Relaxed structures from a DFT study of one Kr atom in organosilicate glass (SiCOH) with CH2 as a quarter of its bridges (modelled as Si32C16O48H32)

They can include metastable forms, forms that only their symmetry keeps from distorting, and reference structures, such as a clean host or a free molecule. Many lattices were held, and may come from another functional. Learned potentials proposed many of the starting structures, and made any amorphous part.

A cell of the film with one added Kr (16 C, 32 H, 1 Kr, 48 O and 32 Si atoms), relaxed in r2SCAN+rVV10:
129
Lattice="11.7516 0.0653 0.281 0.067 12.158 -0.0849 0.2799 -0.0834 11.991" pbc="T T T"
H 5.144 3.309 0.143
H 4.806 7.998 0.15
O 7.236 6.004 0.162
C 4.563 11.646 0.177
H 5.16 0.359 0.345
Si 2.799 6.597 0.538
O 1.992 0.638 0.621
C 4.572 7.083 0.709
Si 8.141 7.218 0.757
C 5.246 4.073 0.927
O 7.258 10.421 0.914
Si 1.702 2.171 1.051
O 0.16 10.876 1.133
O 1.725 7.67 1.157
O 2.677 5.231 1.442
O 9.434 6.646 1.549
H 6.099 3.773 1.551
Si 10.306 11.139 1.568
H 9.38 1.29 1.812
O 0.286 2.215 1.796
H 4.753 7.292 1.768
O 7.172 7.977 1.843
Si 4.231 11.011 1.886
O 2.903 2.698 2.006
Si 3.72 4.108 1.985
O 2.697 10.526 2.006
Si 6.742 9.507 2.154
O 5.153 9.709 2.269
Si 1.149 10.728 2.441
C 9.828 0.578 2.518
O 9.775 9.856 2.451
Si 1.148 7.782 2.676
O 4.58 12.149 2.991
Si 10.037 6.512 3.062
O 11.617 6.873 3.091
O 0.716 9.288 3.086
H 9.068 0.37 3.284
Si 11.331 1.399 3.286
O 4.162 4.434 3.521
O 9.847 4.957 3.519
C 0.762 0.009 3.633
O 7.45 9.888 3.566
O 2.36 7.37 3.667
Si 9.016 9.443 3.829
H 1.707 0.499 3.903
C 9.129 7.64 4.218
H 8.1 7.262 4.303
H 0.425 11.799 4.503
Si 4.627 0.485 4.608
O 4.203 2.054 4.639
H 0.426 2.808 4.582
C 11.123 2.585 4.708
H 4.969 6.795 4.709
Si 4.716 3.567 4.771
O 6.345 3.585 4.804
H 7.07 0.74 4.908
Si 10.147 4.138 4.899
O 9.558 10.344 5.067
Si 2.613 7.083 5.238
H 9.606 7.506 5.199
H 6.551 11.32 5.339
C 6.257 0.236 5.446
O 3.565 11.88 5.439
H 10.867 1.984 5.593
O 1.799 5.711 5.566
C 4.405 6.987 5.633
O 8.77 3.769 5.668
O 10.94 5.21 5.855
H 4.726 7.966 6.011
Si 7.234 3.817 6.181
O 4.252 4.23 6.176
O 1.969 8.251 6.187
H 7.186 6.286 6.393
Si 0.526 5.289 6.475
O 11.168 8.91 6.613
Si 10.119 10.144 6.574
Si 4.857 5.631 6.811
O 2.035 1.452 6.9
C 6.718 5.448 6.926
O 10.918 11.515 6.947
Si 3.164 0.291 7.013
O 0.882 3.833 7.065
Si 6.153 0.853 7.213
Si 0.69 8.287 7.186
H 7.891 9.397 7.313
C 6.95 2.508 7.483
O 4.554 0.894 7.606
Si 0.989 2.385 7.705
C 0.299 6.58 7.78
C 8.769 9.834 7.807
O 2.66 11.249 7.837
H 7.943 2.298 7.91
O 11.264 1.766 7.989
H 7.057 5.496 7.969
O 6.924 11.964 8.183
H 6.38 2.978 8.3
O 4.131 5.838 8.26
Si 10.875 0.253 8.391
O 1.012 9.283 8.433
H 11.041 6.601 8.487
H 9.152 9.061 8.488
H 1 6.343 8.592
Si 8.229 11.281 8.838
Si 1.589 10.723 8.942
O 9.392 0.206 9.034
O 0.318 11.752 9.028
O 1.448 2.523 9.233
O 3.746 3.694 9.791
Si 4.035 5.299 9.789
Si 2.677 2.583 10.257
H 2.555 7.187 10.264
O 3.405 1.136 10.362
H 3.197 9.801 10.441
O 7.893 10.8 10.355
O 5.506 5.492 10.473
H 8.327 7.99 10.499
H 1.753 5.663 10.649
C 2.425 10.576 10.567
C 2.707 6.201 10.73
Kr 10.437 4.235 10.767
H 9.959 8.169 11.141
H 1.714 10.189 11.309
Si 3.264 12.049 11.341
C 8.896 8.307 11.384
H 5.392 10.825 11.575
O 2.017 2.984 11.686
Si 8.576 10.121 11.663
Si 5.912 5.608 12.067
O 9.941 10.912 12.066

A cell of the film with one added Kr (16 C, 32 H, 1 Kr, 48 O and 32 Si atoms), relaxed in r2SCAN+rVV10:
129
Lattice="11.7516 0.0653 0.281 0.067 12.158 -0.0849 0.2799 -0.0834 11.991" pbc="T T T"
H 5.147 3.314 0.159
O 7.232 6.011 0.164
H 4.801 8.005 0.157
C 4.554 11.667 0.174
H 5.143 0.385 0.346
Si 2.794 6.604 0.545
O 1.98 0.646 0.621
C 4.568 7.089 0.717
Si 8.138 7.224 0.758
C 5.241 4.081 0.94
O 7.257 10.428 0.908
Si 1.69 2.178 1.053
O 0.156 10.88 1.133
O 1.718 7.678 1.157
O 2.67 5.24 1.452
O 9.432 6.648 1.547
H 6.093 3.787 1.569
Si 10.301 11.139 1.567
H 9.356 1.282 1.828
O 0.273 2.221 1.797
H 4.749 7.299 1.776
O 7.17 7.987 1.842
Si 4.225 11.024 1.882
O 2.892 2.705 2.007
Si 3.711 4.114 1.993
O 2.694 10.53 1.999
Si 6.742 9.519 2.151
O 5.153 9.727 2.265
O 9.773 9.849 2.443
Si 1.147 10.735 2.439
C 9.82 0.572 2.526
Si 1.145 7.791 2.678
O 4.497 0.004 3.076
Si 10.035 6.514 3.06
O 11.614 6.882 3.094
O 0.713 9.297 3.088
H 9.071 0.355 3.3
Si 11.321 1.4 3.286
O 4.147 4.434 3.532
O 9.85 4.956 3.512
C 0.761 0.017 3.63
O 7.452 9.897 3.563
O 2.362 7.384 3.665
Si 9.016 9.441 3.823
H 1.706 0.512 3.894
C 9.12 7.637 4.214
H 8.091 7.26 4.292
H 0.431 11.806 4.503
Si 4.616 0.488 4.611
H 0.411 2.796 4.597
O 4.184 2.055 4.653
C 11.107 2.581 4.711
H 4.972 6.78 4.712
Si 4.7 3.567 4.782
O 6.33 3.582 4.812
H 7.059 0.75 4.896
Si 10.14 4.14 4.895
O 9.569 10.334 5.062
Si 2.615 7.082 5.234
H 9.592 7.502 5.197
H 6.549 11.325 5.322
C 6.252 0.24 5.437
O 3.563 11.873 5.445
O 1.797 5.709 5.544
H 10.839 1.979 5.591
C 4.406 6.982 5.633
O 8.758 3.779 5.66
O 10.935 5.211 5.851
H 4.73 7.963 6.004
Si 7.227 3.815 6.184
O 4.242 4.23 6.188
O 1.975 8.243 6.193
H 7.184 6.284 6.415
Si 0.531 5.28 6.459
O 11.17 8.89 6.617
Si 10.127 10.129 6.57
Si 4.852 5.63 6.82
O 2.043 1.434 6.931
C 6.71 5.443 6.939
O 10.931 11.497 6.943
Si 3.171 0.274 7.026
O 0.889 3.813 7.023
Si 6.158 0.847 7.208
Si 0.694 8.272 7.191
H 7.894 9.392 7.3
C 6.956 2.5 7.482
O 4.562 0.877 7.613
Si 0.988 2.382 7.702
C 0.32 6.558 7.78
C 8.772 9.821 7.799
O 2.673 11.223 7.842
H 7.953 2.288 7.9
O 11.265 1.756 7.982
H 7.046 5.479 7.983
O 6.934 11.952 8.168
H 6.393 2.965 8.307
O 4.124 5.842 8.267
Si 10.884 0.241 8.384
O 1.009 9.269 8.439
H 11.074 6.569 8.514
H 9.149 9.043 8.477
H 1.046 6.321 8.57
Si 8.236 11.27 8.829
Si 1.593 10.709 8.944
O 9.4 0.191 9.023
O 0.33 11.748 9.022
O 1.425 2.568 9.233
O 3.739 3.697 9.8
Si 4.03 5.302 9.796
O 3.366 1.137 10.348
Si 2.656 2.594 10.257
H 2.557 7.194 10.271
O 7.896 10.796 10.347
O 5.5 5.495 10.482
H 8.342 7.991 10.496
H 3.195 9.798 10.461
C 2.42 10.571 10.576
H 1.749 5.673 10.655
C 2.706 6.207 10.737
Kr 10.056 3.141 11.242
H 9.967 8.176 11.156
H 1.706 10.187 11.317
Si 3.248 12.056 11.339
C 8.901 8.31 11.386
H 5.389 10.851 11.571
O 2.002 2.992 11.689
Si 8.576 10.124 11.659
Si 5.907 5.614 12.075
O 9.939 10.92 12.063

A cell of the film with one added Kr (16 C, 32 H, 1 Kr, 48 O and 32 Si atoms), relaxed in r2SCAN+rVV10:
129
Lattice="11.7516 0.0653 0.281 0.067 12.158 -0.0849 0.2799 -0.0834 11.991" pbc="T T T"
H 5.16 3.316 0.113
H 4.808 8.007 0.111
C 4.556 11.633 0.136
H 5.16 0.341 0.292
Si 2.806 6.599 0.505
O 2.002 0.638 0.614
C 4.579 7.089 0.669
Si 8.153 7.219 0.719
C 5.257 4.085 0.893
O 7.267 10.421 0.879
Si 1.708 2.171 1.036
O 1.728 7.672 1.116
O 0.166 10.879 1.118
O 2.688 5.239 1.418
H 6.112 3.791 1.517
O 9.441 6.635 1.512
Si 10.311 11.138 1.55
H 4.763 7.295 1.728
H 9.38 1.283 1.809
O 0.295 2.212 1.787
O 7.183 7.976 1.805
Si 4.235 11.003 1.852
O 2.916 2.705 1.976
Si 3.733 4.114 1.954
O 2.703 10.514 1.978
Si 6.752 9.505 2.118
O 5.163 9.706 2.232
O 9.782 9.844 2.418
Si 1.158 10.724 2.421
C 9.835 0.57 2.509
Si 1.158 7.781 2.638
Si 10.049 6.502 3.024
O 4.583 12.14 2.959
O 11.629 6.87 3.054
O 0.721 9.282 3.059
H 9.081 0.359 3.281
Si 11.34 1.39 3.272
O 4.179 4.429 3.49
O 9.867 4.947 3.482
O 7.46 9.88 3.533
C 0.776 0.002 3.617
O 2.382 7.375 3.618
Si 9.023 9.428 3.796
H 1.721 0.494 3.884
C 9.135 7.624 4.181
H 8.108 7.244 4.263
H 0.441 11.791 4.487
Si 4.639 0.474 4.576
O 4.209 2.042 4.604
H 0.427 2.789 4.577
C 11.124 2.573 4.692
Si 4.725 3.553 4.737
H 4.989 6.733 4.667
O 6.354 3.573 4.777
H 7.083 0.738 4.856
Si 10.158 4.134 4.867
O 9.571 10.321 5.037
Si 2.637 7.069 5.185
H 9.612 7.489 5.162
H 6.574 11.316 5.291
C 6.277 0.231 5.401
O 3.59 11.865 5.421
O 1.814 5.698 5.493
H 10.853 1.977 5.575
O 8.777 3.78 5.634
C 4.425 6.955 5.585
O 10.956 5.202 5.824
H 4.761 7.937 5.941
O 4.257 4.207 6.144
O 2.005 8.233 6.146
Si 7.244 3.81 6.152
Si 0.558 5.272 6.421
H 7.184 6.281 6.392
Si 10.154 10.122 6.536
O 11.203 8.888 6.571
Si 4.857 5.607 6.781
O 2.075 1.424 6.912
C 6.716 5.433 6.911
O 10.953 11.498 6.892
Si 3.204 0.265 7.003
O 0.927 3.809 6.987
Si 0.726 8.266 7.145
Si 6.19 0.839 7.171
H 7.944 9.364 7.294
C 6.976 2.495 7.449
O 4.596 0.871 7.584
Si 1.016 2.379 7.67
C 0.35 6.554 7.739
C 8.818 9.812 7.783
O 2.718 11.213 7.827
O 11.292 1.756 7.936
H 7.971 2.293 7.876
H 7.048 5.469 7.957
O 6.973 11.943 8.126
O 4.11 5.798 8.221
Si 10.911 0.24 8.334
H 6.4 2.955 8.267
O 1.043 9.262 8.393
H 1.073 6.32 8.531
H 11.102 6.568 8.469
H 9.209 9.047 8.469
Si 8.271 11.267 8.798
Kr 5.325 8.885 8.909
Si 1.617 10.7 8.911
O 9.432 0.193 8.984
O 0.358 11.744 8.966
O 1.436 2.567 9.206
O 3.756 3.676 9.789
Si 4.035 5.282 9.759
Si 2.662 2.579 10.236
H 2.575 7.183 10.228
O 3.364 1.118 10.324
O 7.926 10.809 10.321
O 5.51 5.494 10.431
H 8.369 7.996 10.461
H 1.755 5.669 10.616
H 3.086 9.736 10.557
C 2.372 10.571 10.575
C 2.715 6.197 10.698
H 9.99 8.184 11.13
H 1.587 10.286 11.289
Si 3.246 12.038 11.318
C 8.922 8.314 11.356
H 5.373 10.802 11.534
Si 8.593 10.126 11.634
O 2.006 2.976 11.666
Si 5.92 5.616 12.024
O 9.954 10.921 12.045
O 7.525 5.932 12.101

A cell of the film with one added Kr (16 C, 32 H, 1 Kr, 48 O and 32 Si atoms), relaxed in r2SCAN+rVV10:
129
Lattice="11.7516 0.0653 0.281 0.067 12.158 -0.0849 0.2799 -0.0834 11.991" pbc="T T T"
H 4.837 8.026 0.131
C 4.548 11.702 0.19
H 5.112 0.438 0.371
O 1.964 0.661 0.631
Si 2.851 6.62 0.567
C 4.623 7.114 0.705
Si 8.199 7.275 0.718
C 5.255 4.094 0.882
O 7.313 10.519 0.913
Si 1.707 2.2 1.058
O 0.181 10.932 1.121
O 1.801 7.72 1.173
H 6.118 3.675 1.413
O 2.732 5.268 1.494
O 9.467 6.691 1.548
Si 10.33 11.221 1.537
H 9.436 1.383 1.772
O 0.315 2.28 1.843
H 4.818 7.341 1.757
O 7.225 8.077 1.756
Si 4.23 11.036 1.889
O 2.952 2.698 1.964
Si 3.759 4.11 1.995
O 2.701 10.528 2.005
Si 6.791 9.582 2.133
O 5.198 9.764 2.252
O 9.795 9.948 2.427
Si 1.154 10.764 2.436
C 9.847 0.655 2.485
Si 1.188 7.827 2.676
O 11.686 6.878 3.043
O 4.527 12.155 3.025
Si 10.098 6.556 3.053
O 0.701 9.322 3.067
H 9.056 0.451 3.22
Si 11.337 1.443 3.303
Kr 6.857 5.64 3.339
O 9.908 5.004 3.53
C 0.768 0.042 3.637
O 4.154 4.343 3.559
O 7.493 9.901 3.566
O 2.378 7.455 3.708
Si 9.077 9.517 3.817
H 1.711 0.54 3.901
C 9.319 7.741 4.245
H 0.442 11.826 4.509
H 0.387 2.83 4.645
H 8.351 7.363 4.589
Si 4.537 0.449 4.654
O 3.989 1.983 4.713
C 11.09 2.604 4.739
Si 4.59 3.462 4.846
H 4.917 6.832 4.763
H 6.99 0.726 4.906
Si 10.103 4.155 4.91
O 6.204 3.308 4.958
H 9.986 7.702 5.116
O 9.59 10.434 5.061
Si 2.574 7.116 5.277
H 6.473 11.309 5.348
C 6.188 0.227 5.462
O 1.696 5.766 5.53
O 3.52 11.798 5.502
H 10.811 1.992 5.609
O 8.673 3.77 5.576
C 4.354 6.978 5.691
O 10.843 5.201 5.937
H 4.672 7.939 6.116
Si 7.183 3.715 6.223
O 4.125 4.211 6.203
O 1.962 8.271 6.26
H 7.127 6.187 6.408
Si 0.473 5.305 6.488
O 11.179 8.948 6.613
Si 10.139 10.191 6.569
Si 4.787 5.588 6.827
O 2.004 1.428 6.941
C 6.641 5.355 6.934
O 0.888 3.841 7.025
O 10.947 11.548 6.971
Si 3.128 0.262 7.059
Si 6.122 0.819 7.239
Si 0.662 8.305 7.229
H 7.924 9.393 7.293
O 4.522 0.883 7.633
C 7.004 2.425 7.551
Si 0.982 2.412 7.713
C 0.268 6.589 7.809
C 8.789 9.848 7.791
H 8.007 2.158 7.918
O 2.622 11.237 7.899
O 11.25 1.803 8.036
H 6.971 5.406 7.981
O 6.876 11.894 8.182
O 4.086 5.821 8.283
Si 10.862 0.283 8.416
H 6.5 2.895 8.41
H 11.018 6.605 8.536
H 9.193 9.08 8.466
O 0.944 9.294 8.491
H 0.986 6.353 8.607
Si 8.218 11.276 8.823
O 9.355 0.231 9.004
Si 1.539 10.729 8.999
O 0.282 11.778 9.079
O 1.453 2.62 9.23
O 3.784 3.693 9.85
Si 4.046 5.303 9.819
Si 2.667 2.609 10.27
H 2.575 7.185 10.299
O 7.903 10.812 10.347
O 3.35 1.14 10.357
H 3.186 9.818 10.45
O 5.532 5.53 10.461
H 8.455 8.055 10.46
C 2.404 10.576 10.608
H 1.776 5.665 10.707
C 2.731 6.203 10.772
H 10.059 8.27 11.161
C 8.985 8.37 11.369
H 1.724 10.172 11.368
Si 3.235 12.066 11.356
H 5.405 10.906 11.583
O 1.996 3.009 11.693
Si 8.617 10.178 11.656
O 9.979 10.99 12.031
H 5.316 3.312 12.052
Si 5.96 5.646 12.051
O 7.565 5.981 12.108

A cell of the film with one added Kr (16 C, 32 H, 1 Kr, 48 O and 32 Si atoms), relaxed in r2SCAN+rVV10:
129
Lattice="12.08 0.0068 0.0927 0.0092 11.5785 -0.2185 0.0942 -0.2168 11.8765" pbc="T T T"
O 8.806 7.136 0.038
O 8.518 0.614 0.176
O 2.382 2.038 0.388
H 10.3 3.955 0.356
H 1.265 9.546 0.403
C 6.649 5.413 0.475
Si 8.503 5.633 0.665
O 11.208 7.985 0.717
H 3.869 6.676 0.754
Si 3.251 0.822 1.024
Si 1.516 3.276 0.986
O 4.722 1.338 1.395
H 2.482 8.957 1.531
C 1.451 9.319 1.45
Si 8.263 1.023 1.738
Si 11.396 1.459 1.678
O 7.141 2.218 1.711
O 1.086 6.532 1.832
C 4.016 6.454 1.822
Si 0.264 7.955 1.812
O 0.312 2.705 1.903
O 2.421 4.212 1.902
H 6.866 10.659 1.906
Si 5.551 5.385 1.986
O 11.984 0.066 2.268
O 5.171 3.825 2.311
H 4.241 7.412 2.31
O 2.543 0.275 2.377
Si 5.651 2.282 2.369
Si 2.412 5.746 2.4
C 9.116 5.791 2.435
H 9.674 6.735 2.43
Si 1.271 10.872 2.404
C 9.783 1.78 2.466
H 9.61 2.862 2.476
C 7.611 11.183 2.527
H 9.855 5.018 2.683
H 8.413 10.457 2.721
O 6.371 5.993 3.275
H 9.874 1.477 3.519
H 10.683 8.899 3.47
C 11.574 8.263 3.577
Si 7.899 5.854 3.832
O 2.277 5.61 4.018
H 11.253 7.321 4.041
O 1.158 10.553 3.996
C 5.68 1.599 4.086
H 4.808 10.218 4.129
Si 6.755 0.08 4.348
H 4.658 1.386 4.428
O 8.062 4.41 4.615
O 2.097 8.17 4.581
Si 0.728 9.098 4.607
H 6.221 9.282 4.564
H 6.055 2.401 4.737
H 7.917 8.188 4.67
C 5.716 10.237 4.755
C 8.176 7.209 5.089
Si 2.202 6.669 5.212
H 9.262 7.249 5.279
O 7.962 0.371 5.457
O 0.874 6.46 6.127
O 3.502 6.494 6.136
Si 8.356 4.126 6.179
H 0.54 1.795 6.259
H 0.81 3.533 6.432
O 9.965 3.999 6.432
C 0.15 9.23 6.354
H 11.214 9.65 6.48
Si 5.086 10.228 6.482
O 7.671 2.721 6.613
O 4.063 8.986 6.731
Si 8.338 1.246 6.76
Si 7.47 6.904 6.792
O 9.946 1.446 6.944
C 0.424 2.643 6.946
O 5.873 7.116 6.943
H 0.811 9.924 6.892
O 4.266 0.033 6.988
O 7.715 5.309 7.053
Si 4.328 7.444 7.144
Si 0.242 7.564 7.162
Si 10.697 2.855 7.352
O 10.872 6.987 7.63
H 8.547 8.899 7.694
O 6.233 10.109 7.657
O 7.82 0.571 8.116
C 8.287 7.918 8.106
O 2.898 1.801 8.286
O 1.213 7.684 8.45
Si 3.854 0.52 8.493
Si 1.405 2.4 8.492
O 3.806 7.193 8.664
Si 6.79 11.22 8.726
Si 9.753 7.096 8.801
O 10.364 3.212 8.925
H 7.55 8.094 8.897
H 10.604 10.38 9.014
O 2.996 10.892 8.954
O 1.659 3.878 9.118
Kr 5.195 4.344 9.08
H 9.948 0.433 9.202
O 9.288 5.615 9.275
H 5.775 1.758 9.441
C 5.391 0.735 9.512
O 0.583 1.425 9.501
Si 2.423 7.432 9.481
C 10.376 11.247 9.649
O 7.641 10.492 9.913
Si 10.211 4.474 9.96
O 10.466 7.886 10.043
O 11.661 5.224 10.104
Si 1.113 4.819 10.303
O 2.056 6.142 10.404
O 2.616 8.741 10.418
Si 2.485 10.356 10.384
Si 11.913 0.374 10.572
H 5.159 0.558 10.567
O 0.931 10.769 10.602
Si 8.999 10.782 10.804
H 8.874 3.174 11.552
C 9.535 4.049 11.621
Si 10.042 8.013 11.605
O 3.403 10.997 11.57
O 1.073 3.96 11.655
H 6.428 6.016 11.691
O 9.401 9.503 11.746
H 6.549 4.271 11.795
O 11.489 1.145 11.933

A cell of the film with one added Kr (16 C, 32 H, 1 Kr, 48 O and 32 Si atoms), relaxed in r2SCAN+rVV10:
129
Lattice="12.08 0.0068 0.0927 0.0092 11.5785 -0.2185 0.0942 -0.2168 11.8765" pbc="T T T"
O 8.798 7.121 0.027
O 11.392 1.34 0.065
O 8.53 0.61 0.187
H 10.277 3.931 0.342
O 2.384 2.034 0.396
H 1.243 9.556 0.411
C 6.63 5.411 0.457
Si 8.487 5.619 0.65
H 3.857 6.665 0.741
O 11.193 7.983 0.725
Si 3.246 0.814 1.034
Si 1.511 3.267 0.996
O 4.719 1.323 1.407
H 2.468 8.957 1.527
C 1.437 9.32 1.456
Si 8.264 1.019 1.745
Si 11.388 1.452 1.685
O 7.138 2.21 1.704
C 4.006 6.446 1.81
O 1.074 6.533 1.838
Si 0.25 7.956 1.819
O 0.309 2.692 1.911
O 2.408 4.209 1.914
H 6.876 10.648 1.913
Si 5.539 5.374 1.974
O 11.967 0.057 2.276
O 5.165 3.813 2.304
H 4.237 7.405 2.293
O 2.529 0.275 2.386
Si 5.652 2.272 2.369
Si 2.403 5.747 2.4
C 9.101 5.781 2.42
H 9.663 6.722 2.41
Si 1.258 10.872 2.413
C 9.779 1.784 2.474
H 9.605 2.866 2.478
C 7.62 11.174 2.533
H 9.838 5.006 2.671
H 8.427 10.452 2.722
O 6.36 5.983 3.262
H 9.872 1.486 3.528
H 10.66 8.899 3.467
C 11.554 8.269 3.581
Si 7.888 5.85 3.82
O 2.283 5.624 4.018
H 11.236 7.328 4.048
O 1.135 10.566 4.006
C 5.71 1.6 4.088
H 4.799 10.231 4.144
Si 6.766 0.069 4.354
H 4.696 1.422 4.471
O 8.058 4.411 4.607
O 2.078 8.191 4.563
Si 0.706 9.109 4.611
H 6.203 9.277 4.573
H 6.13 2.403 4.708
H 7.894 8.185 4.661
C 5.71 10.239 4.765
C 8.163 7.207 5.077
Si 2.199 6.696 5.201
H 9.251 7.256 5.256
O 7.972 0.351 5.468
O 0.88 6.471 6.124
O 3.505 6.556 6.114
Si 8.377 4.128 6.166
H 0.562 1.806 6.255
H 0.837 3.543 6.448
O 9.988 4.001 6.405
C 0.149 9.234 6.366
H 11.214 9.655 6.509
Si 5.093 10.244 6.498
O 7.71 2.716 6.598
Si 8.368 1.239 6.756
Kr 4.688 3.792 6.849
Si 7.477 6.9 6.789
O 4.083 9.001 6.785
O 9.976 1.44 6.926
C 0.438 2.649 6.947
H 0.819 9.928 6.894
O 4.263 0.046 6.995
O 5.881 7.107 6.956
O 7.741 5.307 7.05
Si 4.339 7.449 7.161
Si 0.251 7.566 7.169
Si 10.711 2.859 7.334
O 10.885 6.983 7.637
H 8.567 8.902 7.671
O 6.248 10.15 7.664
O 7.858 0.59 8.128
C 8.299 7.926 8.093
O 2.859 1.758 8.332
Si 3.858 0.514 8.507
Si 1.384 2.39 8.509
O 1.23 7.68 8.452
O 3.814 7.141 8.671
Si 6.803 11.262 8.731
Si 9.757 7.099 8.8
O 10.359 3.22 8.902
H 7.561 8.117 8.88
H 10.605 10.34 9.039
O 3.046 10.859 8.973
O 1.658 3.865 9.134
H 9.958 0.397 9.197
H 5.761 1.832 9.347
O 9.287 5.62 9.273
C 5.405 0.802 9.491
O 0.538 1.426 9.505
Si 2.433 7.411 9.489
C 10.376 11.217 9.659
O 7.625 10.516 9.926
Si 10.204 4.47 9.951
O 10.467 7.886 10.046
O 11.655 5.215 10.111
Si 1.105 4.809 10.314
O 2.048 6.131 10.416
O 2.63 8.72 10.427
Si 2.502 10.336 10.394
Si 11.908 0.354 10.579
H 5.195 0.682 10.559
O 0.948 10.763 10.589
Si 8.991 10.776 10.813
H 8.852 3.162 11.527
C 9.517 4.033 11.605
Si 10.03 8.005 11.607
O 3.406 10.984 11.586
O 1.062 3.951 11.667
H 6.416 6.036 11.697
O 9.377 9.489 11.75
H 6.517 4.285 11.754

A cell of the film with one added Kr (16 C, 32 H, 1 Kr, 48 O and 32 Si atoms), relaxed in r2SCAN+rVV10:
129
Lattice="12.08 0.0068 0.0927 0.0092 11.5785 -0.2185 0.0942 -0.2168 11.8765" pbc="T T T"
O 8.783 7.144 0.058
O 8.55 0.634 0.175
O 2.395 2.062 0.37
H 10.343 4.022 0.387
H 1.269 9.556 0.383
C 6.647 5.389 0.496
Si 8.498 5.639 0.69
O 11.185 8.002 0.723
H 3.913 6.686 0.759
Si 3.261 0.836 0.997
Si 1.518 3.29 0.974
O 4.728 1.349 1.39
C 1.447 9.326 1.432
H 2.476 8.958 1.519
Si 8.288 1.019 1.74
Si 11.407 1.468 1.678
O 7.155 2.203 1.712
C 4.032 6.46 1.83
O 1.082 6.553 1.798
Si 0.256 7.973 1.8
O 0.336 2.703 1.908
O 2.43 4.248 1.86
H 6.928 10.621 1.877
Si 5.554 5.367 2.014
O 11.981 0.068 2.263
O 2.545 0.27 2.335
H 4.271 7.412 2.324
Si 5.672 2.257 2.383
O 5.192 3.806 2.367
Si 2.408 5.776 2.373
Si 1.274 10.877 2.385
C 9.798 1.794 2.471
H 9.617 2.875 2.475
C 9.111 5.8 2.459
H 9.652 6.754 2.458
C 7.669 11.142 2.505
H 9.865 5.039 2.699
H 8.488 10.428 2.668
O 6.373 5.997 3.293
H 9.894 1.495 3.525
H 10.683 8.912 3.465
C 11.578 8.28 3.571
Si 7.897 5.843 3.856
O 2.243 5.652 3.987
H 11.259 7.34 4.04
O 1.166 10.571 3.982
C 5.734 1.513 4.073
H 4.876 10.144 4.122
Si 6.82 0.011 4.334
H 4.729 1.231 4.395
O 8.043 4.392 4.628
O 2.097 8.2 4.585
Si 0.727 9.123 4.602
H 6.275 9.218 4.615
Kr 2.593 2.597 4.652
H 7.973 8.165 4.732
H 6.054 2.306 4.764
C 5.77 10.18 4.769
C 8.192 7.169 5.134
Si 2.185 6.691 5.197
H 9.277 7.169 5.338
O 8.024 0.317 5.441
O 0.857 6.483 6.114
O 3.487 6.49 6.114
Si 8.305 4.099 6.197
H 0.482 1.909 6.288
C 0.133 9.252 6.347
H 0.713 3.641 6.529
O 9.909 4.008 6.487
H 11.194 9.664 6.463
Si 5.087 10.206 6.483
O 7.647 2.669 6.588
Si 8.352 1.21 6.742
O 4.051 8.975 6.742
Si 7.446 6.866 6.819
O 4.266 0.021 6.942
O 9.949 1.444 6.947
O 5.855 7.114 6.932
H 0.784 9.95 6.892
C 0.363 2.723 7.013
O 7.632 5.26 7.08
Si 4.309 7.425 7.139
Si 0.229 7.584 7.156
Si 10.643 2.865 7.404
O 10.861 7.006 7.635
H 8.492 8.873 7.709
O 6.2 10.108 7.694
O 7.838 0.531 8.094
C 8.258 7.888 8.13
O 2.865 1.796 8.204
Si 3.846 0.539 8.435
O 1.211 7.703 8.437
Si 1.399 2.421 8.502
O 3.79 7.136 8.654
Si 6.773 11.245 8.725
Si 9.743 7.09 8.81
H 7.526 8.052 8.93
O 3.008 10.913 8.926
O 10.27 3.172 8.976
H 10.615 10.369 9.023
H 9.96 0.422 9.187
O 1.728 3.87 9.163
H 5.769 1.841 9.266
O 9.278 5.608 9.282
C 5.387 0.825 9.435
O 0.589 1.436 9.51
Si 2.416 7.433 9.472
C 10.381 11.242 9.647
O 7.612 10.535 9.932
Si 10.191 4.465 9.978
O 11.661 5.186 10.039
O 10.456 7.873 10.055
Si 1.109 4.821 10.303
O 2.018 6.166 10.415
O 2.64 8.755 10.385
Si 2.503 10.371 10.355
H 5.158 0.745 10.503
Si 11.919 0.376 10.571
O 0.947 10.774 10.586
Si 8.992 10.797 10.798
O 3.426 11.022 11.532
H 8.928 3.173 11.62
Si 10.018 8.019 11.612
O 1.028 3.973 11.662
C 9.558 4.072 11.661
H 6.415 5.99 11.713
O 9.375 9.507 11.734
H 6.558 4.243 11.816
O 11.501 1.149 11.934
